Relaxed structures from a DFT study of gaseous SnF2Br2; name: dibromodifluorotin

They can include metastable forms and fragments. An ion may have rearranged or come apart. Learned potentials proposed many of the starting structures.

The neutral form of SnF2Br2 (2 Br, 2 F and 1 Sn atoms, singlet), relaxed in ωB97X-D3(BJ):
5
pbc="F F F"
Sn 0.013 -0.029 -0.041
F 0.467 -1.866 -0.044
F 0.1 0.484 -1.86
Br 1.665 1.193 1.203
Br -2.244 0.218 0.742

The cation of SnF2Br2 (2 Br, 2 F and 1 Sn atoms, charge +1, doublet), relaxed in ωB97X-D3(BJ):
5
pbc="F F F"
Sn 0.078 0.34 0.124
F -1.039 1.805 -0.111
F 1.632 0.771 1.045
Br -1.021 -1.768 0.761
Br 0.349 -1.148 -1.819

The anion of SnF2Br2 (2 Br, 2 F and 1 Sn atoms, charge -1, doublet), relaxed in ωB97X-D3(BJ):
5
pbc="F F F"
Sn 0.083 -0.255 0.041
F -1.633 0.455 -0.562
F 1.018 1.445 0.261
Br 1.076 -0.943 -2.311
Br -0.543 -0.702 2.571
